Relaxed structures: amorphous Co70Nb18B12

A learned potential made each cell by melting and quenching, and DFT then relaxed it at 0 K.

A cell of the glass, with its volume free (12 B, 70 Co and 18 Nb atoms), relaxed in r2SCAN:
100
Lattice="10.4666 0 0 0 10.4666 0 0 0 10.4666" pbc="T T T"
B 5.311 1.2 0.298
Co 9.527 5.717 0.27
Co 3.021 0.53 0.378
Co 0.546 7.651 0.435
Co 0.539 0.286 0.544
Nb 4.802 9.106 0.564
Co 4.076 2.715 0.726
Co 7.257 6.442 0.753
B 0.01 4.087 1.008
Co 9.012 9.434 1.011
Co 9.682 2.234 1.083
Co 6.912 0.11 1.242
Nb 5.456 4.656 1.263
Co 6.795 2.463 1.446
Nb 2.861 6.842 1.675
Co 2.585 4.309 1.786
B 5.35 6.972 1.774
Co 4.561 0.928 2.136
Co 2.283 1.794 2.174
Co 0.493 5.687 2.226
Co 9.093 7.213 2.199
Co 6.998 8.387 2.176
Nb 8.431 4.463 2.302
Co 0.466 8.819 2.308
Nb 2.767 9.622 2.714
B 5.523 9.83 2.727
Co 0.342 0.639 2.852
Co 8.663 1.782 3.125
Co 6.674 6.194 3.24
Nb 0.512 3.236 3.33
Co 4.681 8.112 3.289
Co 6.535 1.144 3.454
Co 4.378 5.631 3.451
Nb 4.081 2.977 3.637
Co 6.352 3.759 3.654
Nb 8.892 9.691 3.821
Co 0.61 7.265 3.921
Co 2.097 5.083 3.952
Co 2.326 1.133 4.382
Co 8.214 7.307 4.364
Co 6.457 9.275 4.388
Co 4.637 0.31 4.529
Co 9.745 5.388 4.492
Co 2.853 7.164 4.574
Co 0.91 9.561 4.741
B 5.809 5.276 4.859
Nb 8.315 3.241 5.141
Co 10.354 1.383 5.209
B 6.016 2.073 5.159
Co 7.621 0.688 5.546
Co 1.907 3.139 5.537
Co 3.194 9.221 5.461
Nb 5.211 7.394 5.792
B 1.407 7.826 5.852
Co 1.168 5.767 5.973
Co 9.855 7.686 5.969
Co 4.183 2.035 6.099
Co 5.986 3.821 6.143
Co 7.376 5.874 6.169
Co 7.524 8.591 6.201
Nb 3.704 4.941 6.268
Co 9.639 9.989 6.473
Co 2.262 0.728 6.625
Co 10.453 3.522 6.635
Co 5.388 10.181 6.724
Co 9.448 5.487 7.026
Co 8.932 1.858 7.235
Co 2.809 7.319 7.198
Co 1.186 9.23 7.256
Co 6.415 1.807 7.366
B 3.264 9.527 7.435
B 4.74 3.172 7.703
Co 2.578 2.897 7.766
Co 7.843 3.77 7.84
Co 7.872 10.342 7.814
Co 6.415 7.085 8.031
Co 8.608 7.973 8.041
B 6.443 9.009 8.024
Co 1.407 4.794 8.088
B 4.458 6.499 8.109
Nb 0.54 1.168 8.299
Co 5.83 4.891 8.3
Nb 0.37 7.045 8.469
Co 4.559 8.567 8.519
Nb 3.93 1.082 8.695
Co 8.122 5.888 8.954
Co 9.921 3.768 9.146
Co 9.852 9.488 9.249
Co 6.083 0.125 9.282
Nb 3.705 4.436 9.427
Co 5.906 2.755 9.498
Co 2.88 6.876 9.569
Nb 2.108 9.204 9.6
Nb 8.214 1.347 9.766
Co 7.214 8.586 9.953
Co 5.147 6.726 10.137
B 9.023 7.63 10.199
Co 7.711 4.027 10.307
Nb 1.586 2.701 10.389
Co 1.342 5.312 10.429

A cell of the glass, with its volume free (12 B, 70 Co and 18 Nb atoms), relaxed in r2SCAN:
100
Lattice="10.4697 0 0 0 10.4697 0 0 0 10.4697" pbc="T T T"
B 6.616 2.079 0.032
Co 4.773 1.02 0.082
Co 8.395 8.338 0.103
Co 7.072 0.013 0.189
Co 3.16 2.912 0.317
Co 8.406 5.819 0.315
Nb 2.866 7.314 0.387
B 0.207 1.858 0.571
Co 9.495 0.066 0.779
Co 10.087 3.958 0.76
Co 4.46 5.016 0.769
B 6.386 8.707 1.038
Co 10.327 6.739 1.274
Co 5.508 2.941 1.403
Nb 1.88 4.878 1.408
Co 3.303 9.505 1.606
Co 7.868 3.78 1.774
Co 3.733 1.42 2.138
Co 7.338 1.487 2.077
Co 4.944 7.532 2.108
Co 9.6 2.128 2.212
Co 1.468 2.504 2.167
B 9.056 5.416 2.173
Co 9.827 8.709 2.313
Co 7.724 9.642 2.33
Nb 1.154 10.449 2.289
Co 5.415 10.166 2.38
Nb 7.571 7.217 2.53
Co 1.552 7.754 2.643
Co 3.746 3.577 2.75
Nb 5.822 5.067 2.995
Co 10.344 4.263 3.099
Co 3.317 5.991 3.225
B 1.191 5.853 3.394
Co 9.325 0.322 3.535
Co 9.882 6.748 3.734
Co 5.898 2.509 3.9
Co 8.175 4.817 3.906
Co 2.898 0.576 4.029
Nb 3.513 8.567 4.023
Co 7.142 0.482 4.287
Co 6.21 8.767 4.255
B 3.951 2.289 4.479
Nb 1.875 3.803 4.482
Nb 9.114 2.619 4.713
Co 8.6 8.764 4.677
Co 0.786 1.336 4.805
Nb 0.624 9.236 4.798
Co 5.25 6.687 4.867
Co 4.265 4.281 4.996
Co 1.587 6.825 5.072
Co 10.374 5.122 5.345
B 3.412 6.045 5.294
Co 4.954 0.517 5.424
Co 6.501 4.297 5.573
Nb 7.831 6.515 5.576
B 10.091 7.319 5.722
B 4.931 8.921 5.852
Co 9.037 0.32 6.057
Co 2.697 1.871 6.08
Co 7.14 1.942 6.134
Co 2.85 9.933 6.276
Co 6.927 9.77 6.41
Co 8.575 4.193 6.538
Co 4.897 2.629 6.622
Co 3.458 7.628 6.56
Co 2.297 5.146 6.726
Co 0.511 3.267 6.801
Co 6.032 7.573 6.983
Co 0.973 8.409 7.066
Nb 4.83 5.237 7.406
Co 10.287 6.127 7.447
Nb 0.805 0.529 7.5
Nb 8.956 8.438 7.484
Co 9.036 2.022 7.715
Co 4.796 9.55 7.742
Co 2.733 3.119 8.025
Co 6.84 3.572 7.957
Co 3.705 1.027 8.274
B 1.161 4.623 8.311
Co 7.59 6.195 8.287
Nb 6.407 1.031 8.361
Co 2.062 6.851 8.392
Co 2.676 9.146 8.625
Co 4.341 7.351 8.769
Nb 9.244 4.345 8.9
Co 6.707 8.799 8.91
Co 8.73 10.395 8.852
Co 0.75 2.783 9.317
Co 4.879 3.135 9.252
B 9.354 6.85 9.277
Co 2.967 4.974 9.384
B 10.314 0.914 9.576
Co 0.607 5.848 9.835
Nb 0.353 8.741 9.78
Co 8.61 2.123 10.183
Co 6.752 4.193 10.192
Nb 2.134 0.613 10.273
Co 4.804 9.203 10.285
Nb 6.055 6.666 10.392

A cell of the glass, with its volume free (12 B, 70 Co and 18 Nb atoms), relaxed in r2SCAN:
100
Lattice="10.4526 0 0 0 10.4526 0 0 0 10.4526" pbc="T T T"
Co 5.552 6.614 0.002
B 8.773 8.637 0.021
Co 0.784 3.774 0.055
Co 8.122 0.017 0.482
Co 8.565 6.665 0.488
B 10.286 5.473 0.563
Co 0.555 7.406 0.569
Co 1.764 1.535 0.65
Co 3.255 7.227 0.701
Co 5.8 0.661 0.87
Co 4.053 4.949 0.932
Co 7.506 2.371 1.102
Nb 6.718 8.573 1.407
Nb 1.848 9.496 1.49
Nb 7.037 5.074 1.587
Co 1.736 5.562 1.763
Co 4.365 9.103 1.836
Co 2.61 3.212 1.865
Co 9.597 3.907 1.933
Co 3.645 1.042 2.011
B 0.571 2.477 1.984
Co 10.239 0.572 2.081
Nb 9.424 8.668 2.289
Nb 5.287 2.907 2.405
Co 5.138 6.61 2.417
Co 9.923 6.118 2.548
B 1.046 7.402 2.558
Nb 7.825 0.754 2.947
Co 3.045 7.444 3.107
Co 3.598 4.905 3.245
Co 7.494 6.964 3.17
Co 7.701 3.282 3.326
Co 5.511 0.266 3.35
Co 1.481 1.128 3.621
Co 3.291 9.954 3.74
Co 9.699 2.311 3.753
Nb 1.218 3.94 3.777
Co 1.157 8.972 3.868
Co 6.271 4.999 4.082
Co 5.283 8.423 4.073
Co 3.544 2.24 4.151
Co 1.313 6.445 4.436
Co 7.488 9.156 4.41
Co 9.401 7.542 4.543
Nb 8.956 5.129 4.631
Co 9.739 10.117 4.646
B 4.691 3.921 4.741
Co 6.042 2.4 4.868
Co 4.447 6.295 4.86
Co 6.824 6.96 5.446
Co 3.037 8.167 5.381
Co 2.921 4.467 5.559
Co 0.047 1.507 5.684
Nb 4.789 0.238 5.774
Co 8.128 3.128 5.801
Co 2.108 10.268 5.812
Co 0.524 8.27 5.968
Co 2.244 2.118 6.062
B 4.941 7.894 6.126
Nb 7.82 0.714 6.237
B 4.321 2.786 6.183
Co 0.477 3.671 6.184
Co 8.733 8.568 6.547
Nb 5.808 4.758 6.729
Co 6.504 8.999 6.783
Co 0.581 5.939 6.908
Co 3.402 6.327 6.995
B 9.416 4.597 7.069
Co 8.174 6.271 7.189
Co 5.935 2.198 7.356
Co 1.934 7.944 7.532
Co 3.998 9.047 7.637
Co 9.405 2.162 7.661
Co 2.484 4.023 7.747
Nb 0.439 10.334 7.676
Co 5.587 7.123 7.936
B 4.371 3.395 7.983
Co 7.787 3.843 7.978
Nb 3.425 1.271 8.127
B 0.481 4.073 8.254
Co 8.55 10.058 8.497
Co 1.191 2.211 8.579
Nb 9.98 7.737 8.643
Nb 5.996 0.033 8.695
Co 4.34 5.234 8.91
B 3.726 7.316 8.942
Co 9.67 5.353 8.975
Co 7.624 1.76 9.187
Co 7.109 5.654 9.195
Co 7.308 8.124 9.168
Nb 1.826 5.876 9.372
B 1.639 0.305 9.573
Co 2.207 8.759 9.553
Nb 5.825 3.245 9.795
Co 3.197 3.235 9.923
Co 4.825 8.717 9.967
Nb 9.855 1.693 10.237
Co 3.673 0.234 10.29
Co 8.514 3.994 10.298
Co 10.443 9.723 10.322

A cell of the glass, with its volume free (12 B, 70 Co and 18 Nb atoms), relaxed in r2SCAN:
100
Lattice="10.443 0 0 0 10.443 0 0 0 10.443" pbc="T T T"
Nb 7.195 4.606 0.062
Co 8.276 8.809 0.064
Nb 4.411 5.496 0.222
Co 0.051 7.412 0.246
Co 6.292 7.254 0.419
Co 7.987 0.82 0.637
Nb 3.622 1.111 0.736
Co 3.711 8.268 0.664
Nb 10.174 4.966 0.798
Co 2.177 6.219 1.036
Co 2.453 3.62 1.124
B 1.668 8.131 1.178
Co 5.191 3.392 1.471
Nb 0.047 2.102 1.602
Nb 10.157 9.603 1.551
Co 2.201 9.906 1.875
Co 5.871 0.873 1.957
Nb 8.392 6.828 1.972
B 4.497 6.867 2.085
Co 7.374 9.26 2.109
B 1.379 5.202 2.445
Co 6.091 5.641 2.377
Nb 7.791 3.461 2.485
Co 0.415 7.183 2.648
Co 5.327 8.579 2.658
Co 8.323 0.898 2.843
Co 3.54 5.082 2.895
Co 2.883 7.729 2.945
Co 3.834 2.462 3.073
Co 1.561 1.107 3.325
Co 1.57 3.488 3.356
Co 9.951 4.863 3.399
B 10.163 0.443 3.58
B 5.737 1.833 3.661
Nb 3.925 10.37 3.67
B 7.633 5.501 3.847
Co 9.004 8.958 3.819
Co 9.827 2.416 4.086
Co 4.823 6.711 4.228
Co 6.664 10.321 4.19
Co 1.604 5.978 4.272
Co 7.01 7.675 4.253
Nb 1.142 9.039 4.339
Nb 5.516 4.089 4.397
B 3.103 3.899 4.616
Co 7.393 2.23 4.7
Co 9.268 6.73 4.699
Co 8.892 0.466 5.14
Co 2.725 1.989 5.134
Co 8.59 4.261 5.271
Co 3.054 7.809 5.365
Co 5.229 8.913 5.356
Co 4.987 1.408 5.619
Co 0.718 0.894 5.706
Nb 0.753 3.669 5.756
Co 3.236 5.459 5.847
Co 6.866 5.801 5.773
B 8.955 2.426 6.209
Co 10.005 8.943 6.155
Co 7.71 9.142 6.205
Co 3.201 10.253 6.202
Nb 0.751 6.516 6.5
Co 6.985 0.898 6.621
Co 4.036 3.411 6.615
B 6.654 7.594 6.611
Co 6.61 3.358 6.673
Co 4.855 6.95 6.718
B 5.303 4.964 6.792
Co 8.634 6.863 7.034
Co 1.729 8.629 7.132
B 3.74 8.547 7.265
Co 9.207 0.493 7.353
Co 5.519 9.558 7.511
Nb 2.557 1.823 7.68
Co 1.841 4.449 7.789
Nb 8.865 4.432 7.818
Co 0.951 0.078 7.941
Co 10.361 2.359 7.917
Co 3.91 5.339 8.25
Co 5.08 1.345 8.279
Co 6.488 5.867 8.301
Co 7.743 2.215 8.447
Co 7.115 8.104 8.565
Nb 9.866 8.508 8.6
Co 5.621 3.681 8.736
Co 0.192 5.835 8.831
Co 3.476 9.906 8.844
Co 7.468 10.37 8.782
Co 4.795 7.652 8.966
Nb 2.343 7.245 9.066
Co 3.499 3.206 9.519
Co 8.497 6.513 9.644
Co 9.741 0.53 9.682
Co 0.848 3.484 9.676
B 2.186 4.954 9.809
Co 1.509 1.331 10.017
Co 1.507 9.425 10.015
Co 6.208 2.027 10.286
Co 8.961 2.856 10.254
Nb 5.672 9.673 10.397
